Relaxed surfaces of ZnSbInTe (R3m)

Miller indices refer to the conventional cell with roughly a = 4.4 Å, c = 22.3 Å. A slab's termination, or an adsorbate's site, needn't be the most stable one. Unless it was free, the lattice is the bulk crystal's, which may come from another functional.

A (0001) slab (2 In, 2 Sb, 2 Te and 2 Zn atoms), relaxed in r2SCAN+rVV10 with the first 4 atoms held:
8
Lattice="4.4529 0 0 -2.2264 3.8563 0 0 0 26.1184" pbc="T T F"
In 2.226 1.285 10.286
Te 0 2.571 11.621
Zn 0 2.571 14.497
Sb 0 0 14.867
Zn 0 0 7.471
Sb 2.226 1.285 7.495
In 0 0 17.64
Te 2.226 1.285 18.937
